Relaxed structures from a DFT study of CHCC(C)CC adsorbed on Ru(10-11)

They can include metastable forms and reference structures, such as a clean host or a free molecule. Learned potentials proposed many of the starting structures, and made any amorphous part.

A slab (C6HRu56), relaxed in rev-vdW-DF2 with the first 28 atoms held:
63
Lattice="9.7555 0 0 -4.8777 9.4871 0 0 0 22.5" pbc="T T F"
Ru 3.493 0 6
Ru 8.371 1.355 6
Ru 3.493 2.711 6
Ru -1.385 4.066 6
Ru 3.493 5.421 6
Ru -1.385 6.777 6
Ru 3.493 8.132 6
Ru 0.866 0 6.343
Ru 5.743 1.355 6.343
Ru 0.866 2.711 6.343
Ru 5.744 4.066 6.343
Ru 0.866 5.421 6.343
Ru 5.744 6.777 6.343
Ru 0.866 8.132 6.343
Ru 7.241 0 8.058
Ru 2.363 1.355 8.058
Ru 7.241 2.711 8.058
Ru 2.363 4.066 8.058
Ru -2.515 5.421 8.058
Ru 2.363 6.777 8.058
Ru -2.515 8.132 8.058
Ru 4.614 0 8.401
Ru -0.264 1.355 8.401
Ru 4.614 2.711 8.401
Ru -0.264 4.066 8.401
Ru 4.614 5.421 8.401
Ru -0.264 6.777 8.401
Ru 4.614 8.132 8.401
Ru 6.075 1.349 10.092
Ru 6.097 4.059 10.14
Ru 1.234 5.439 10.123
Ru 6.138 6.758 10.09
Ru 1.213 8.151 10.142
Ru 1.241 2.732 10.167
Ru -3.643 9.475 10.155
Ru 8.328 0.006 10.481
Ru 3.451 1.357 10.49
Ru 8.344 2.714 10.469
Ru 3.478 4.096 10.455
Ru -1.396 5.411 10.499
Ru 3.472 6.796 10.477
Ru -1.401 8.125 10.472
Ru 5.031 2.72 12.125
Ru 5.005 5.406 12.123
Ru 0.159 6.812 12.145
Ru 0.169 9.484 12.148
Ru 0.095 1.361 12.173
Ru 0.148 4.105 12.22
Ru 5.016 8.058 12.157
Ru 2.336 5.424 12.422
Ru -2.541 6.78 12.412
Ru 7.139 1.385 12.543
Ru 2.431 2.759 12.531
Ru 7.248 4.154 12.502
Ru 2.428 8.135 12.577
Ru -2.478 9.461 12.556
C -1.08 3.074 13.466
C 3.991 8.967 13.538
C 1.162 0.824 14.008
C 8.582 1.792 13.963
C -0.274 0.656 14.155
C 2.314 1.553 14.17
H 2.938 1.638 15.066

A slab (C6HRu56), relaxed in rev-vdW-DF2 with the first 28 atoms held:
63
Lattice="9.7555 0 0 -4.8777 9.4871 0 0 0 22.5" pbc="T T F"
Ru 3.493 0 6
Ru 8.371 1.355 6
Ru 3.493 2.711 6
Ru -1.385 4.066 6
Ru 3.493 5.421 6
Ru -1.385 6.777 6
Ru 3.493 8.132 6
Ru 0.866 0 6.343
Ru 5.743 1.355 6.343
Ru 0.866 2.711 6.343
Ru 5.744 4.066 6.343
Ru 0.866 5.421 6.343
Ru 5.744 6.777 6.343
Ru 0.866 8.132 6.343
Ru 7.241 0 8.058
Ru 2.363 1.355 8.058
Ru 7.241 2.711 8.058
Ru 2.363 4.066 8.058
Ru -2.515 5.421 8.058
Ru 2.363 6.777 8.058
Ru -2.515 8.132 8.058
Ru 4.614 0 8.401
Ru -0.264 1.355 8.401
Ru 4.614 2.711 8.401
Ru -0.264 4.066 8.401
Ru 4.614 5.421 8.401
Ru -0.264 6.777 8.401
Ru 4.614 8.132 8.401
Ru 1.218 0.005 10.129
Ru 6.093 1.374 10.145
Ru 6.1 4.067 10.107
Ru 6.092 6.773 10.132
Ru 1.221 8.13 10.139
Ru 1.256 2.683 10.16
Ru 1.267 5.462 10.163
Ru 3.482 1.302 10.418
Ru 3.485 6.831 10.43
Ru 8.344 0.039 10.509
Ru 8.357 2.704 10.486
Ru 3.466 4.063 10.456
Ru -1.389 5.436 10.485
Ru -1.403 8.104 10.51
Ru 4.995 0.003 12.136
Ru 4.987 2.703 12.109
Ru 0.144 4.061 12.092
Ru 4.994 5.434 12.114
Ru 4.956 8.146 12.143
Ru 0.121 1.405 12.292
Ru 0.149 6.746 12.33
Ru 2.31 0.02 12.411
Ru 2.333 8.111 12.429
Ru 7.188 1.279 12.521
Ru 2.475 2.668 12.518
Ru 7.202 4.054 12.523
Ru 2.482 5.428 12.538
Ru -2.58 6.889 12.485
C -1.628 5.554 13.535
C 1.698 4.018 13.705
C -0.467 2.819 13.782
C 7.902 2.587 13.942
C -0.306 5.352 13.88
C 0.327 4.035 14.156
H 7.416 2.581 14.93

A slab (C6HRu56), relaxed in rev-vdW-DF2 with the first 28 atoms held:
63
Lattice="9.7555 0 0 -4.8777 9.4871 0 0 0 22.5" pbc="T T F"
Ru 3.493 0 6
Ru 8.371 1.355 6
Ru 3.493 2.711 6
Ru -1.385 4.066 6
Ru 3.493 5.421 6
Ru -1.385 6.777 6
Ru 3.493 8.132 6
Ru 0.866 0 6.343
Ru 5.743 1.355 6.343
Ru 0.866 2.711 6.343
Ru 5.744 4.066 6.343
Ru 0.866 5.421 6.343
Ru 5.744 6.777 6.343
Ru 0.866 8.132 6.343
Ru 7.241 0 8.058
Ru 2.363 1.355 8.058
Ru 7.241 2.711 8.058
Ru 2.363 4.066 8.058
Ru -2.515 5.421 8.058
Ru 2.363 6.777 8.058
Ru -2.515 8.132 8.058
Ru 4.614 0 8.401
Ru -0.264 1.355 8.401
Ru 4.614 2.711 8.401
Ru -0.264 4.066 8.401
Ru 4.614 5.421 8.401
Ru -0.264 6.777 8.401
Ru 4.614 8.132 8.401
Ru 1.214 0 10.113
Ru 6.1 4.069 10.13
Ru 1.244 8.124 10.133
Ru 6.147 1.398 10.151
Ru 1.226 2.71 10.16
Ru 1.238 5.41 10.179
Ru 6.078 6.791 10.153
Ru -1.385 2.747 10.443
Ru 8.361 0.008 10.473
Ru 3.465 1.355 10.456
Ru 3.48 4.037 10.476
Ru -1.417 5.42 10.479
Ru 3.466 6.757 10.467
Ru -1.411 8.123 10.46
Ru 5.024 0.027 12.061
Ru 0.17 1.354 12.135
Ru 4.97 5.424 12.137
Ru 0.079 6.806 12.123
Ru 4.982 2.727 12.214
Ru 0.127 4.035 12.158
Ru 5.024 8.141 12.153
Ru 7.201 4.069 12.416
Ru -2.56 6.748 12.408
Ru 7.321 1.42 12.524
Ru 2.366 2.749 12.526
Ru 2.316 5.429 12.58
Ru 2.395 8.12 12.579
Ru -2.513 9.411 12.55
C 3.77 1.465 13.392
C 6.446 0.158 13.709
C 3.94 0.172 13.921
C 0.696 7.525 13.906
C 1.8 6.689 14.15
C 0.355 8.97 14.142
H 2.314 6.561 15.116

A slab (C6HRu56), relaxed in rev-vdW-DF2 with the first 28 atoms held:
63
Lattice="9.7555 0 0 -4.8777 9.4871 0 0 0 22.5" pbc="T T F"
Ru 3.493 0 6
Ru 8.371 1.355 6
Ru 3.493 2.711 6
Ru -1.385 4.066 6
Ru 3.493 5.421 6
Ru -1.385 6.777 6
Ru 3.493 8.132 6
Ru 0.866 0 6.343
Ru 5.743 1.355 6.343
Ru 0.866 2.711 6.343
Ru 5.744 4.066 6.343
Ru 0.866 5.421 6.343
Ru 5.744 6.777 6.343
Ru 0.866 8.132 6.343
Ru 7.241 0 8.058
Ru 2.363 1.355 8.058
Ru 7.241 2.711 8.058
Ru 2.363 4.066 8.058
Ru -2.515 5.421 8.058
Ru 2.363 6.777 8.058
Ru -2.515 8.132 8.058
Ru 4.614 0 8.401
Ru -0.264 1.355 8.401
Ru 4.614 2.711 8.401
Ru -0.264 4.066 8.401
Ru 4.614 5.421 8.401
Ru -0.264 6.777 8.401
Ru 4.614 8.132 8.401
Ru 6.109 1.343 10.144
Ru 1.216 2.717 10.106
Ru 1.213 5.415 10.13
Ru 1.213 8.136 10.136
Ru 1.211 0.013 10.154
Ru 6.138 4.092 10.159
Ru 6.084 6.783 10.154
Ru 3.469 1.348 10.503
Ru 8.355 2.682 10.462
Ru 3.479 4.074 10.461
Ru -1.39 5.476 10.454
Ru 3.473 6.763 10.503
Ru -1.419 8.154 10.511
Ru 3.457 9.471 10.463
Ru 0.152 1.364 12.135
Ru 5.031 2.736 12.096
Ru 0.136 4.054 12.119
Ru 0.106 6.787 12.144
Ru 4.988 8.168 12.143
Ru 4.995 5.434 12.251
Ru 0.129 9.476 12.255
Ru 2.35 8.104 12.417
Ru -2.558 9.456 12.435
Ru 7.309 1.331 12.483
Ru 2.339 2.643 12.545
Ru 7.369 4.082 12.526
Ru 2.302 5.534 12.497
Ru -2.538 6.801 12.46
C 3.479 4.311 13.432
C 5.621 1.346 13.605
C 3.787 3.059 13.945
C 6.133 3.733 14.041
C 6.141 5.127 14.009
C 5.186 2.63 14.185
H 6.236 5.788 14.881

A slab (C6HRu56), relaxed in rev-vdW-DF2 with the first 28 atoms held:
63
Lattice="9.7555 0 0 -4.8777 9.4871 0 0 0 22.5" pbc="T T F"
Ru 3.493 0 6
Ru 8.371 1.355 6
Ru 3.493 2.711 6
Ru -1.385 4.066 6
Ru 3.493 5.421 6
Ru -1.385 6.777 6
Ru 3.493 8.132 6
Ru 0.866 0 6.343
Ru 5.743 1.355 6.343
Ru 0.866 2.711 6.343
Ru 5.744 4.066 6.343
Ru 0.866 5.421 6.343
Ru 5.744 6.777 6.343
Ru 0.866 8.132 6.343
Ru 7.241 0 8.058
Ru 2.363 1.355 8.058
Ru 7.241 2.711 8.058
Ru 2.363 4.066 8.058
Ru -2.515 5.421 8.058
Ru 2.363 6.777 8.058
Ru -2.515 8.132 8.058
Ru 4.614 0 8.401
Ru -0.264 1.355 8.401
Ru 4.614 2.711 8.401
Ru -0.264 4.066 8.401
Ru 4.614 5.421 8.401
Ru -0.264 6.777 8.401
Ru 4.614 8.132 8.401
Ru 6.108 1.359 10.129
Ru 1.24 2.704 10.115
Ru 6.082 4.083 10.143
Ru 6.092 6.79 10.108
Ru -3.675 9.473 10.102
Ru 1.248 5.396 10.169
Ru 1.251 8.162 10.156
Ru 8.359 0.032 10.434
Ru 3.464 1.336 10.511
Ru 8.339 2.732 10.482
Ru 3.487 4.046 10.459
Ru -1.421 5.428 10.461
Ru 3.458 6.776 10.479
Ru -1.41 8.169 10.509
Ru 0.16 1.333 12.12
Ru 5.012 2.735 12.134
Ru 5.019 5.428 12.141
Ru 0.118 6.785 12.098
Ru 5.061 8.137 12.139
Ru 0.116 4.034 12.202
Ru 5.033 0.062 12.313
Ru 7.256 1.346 12.415
Ru 2.314 2.755 12.421
Ru 7.229 3.977 12.499
Ru 2.446 8.122 12.508
Ru 2.335 0.051 12.56
Ru 2.383 5.419 12.558
Ru -2.557 6.765 12.562
C -1.125 5.07 13.429
C 1.481 6.83 13.718
C -1.032 6.348 13.938
C -0.226 8.602 14.009
C 3.708 0.091 14.099
C 0.132 7.214 14.18
H 3.559 0.772 14.945
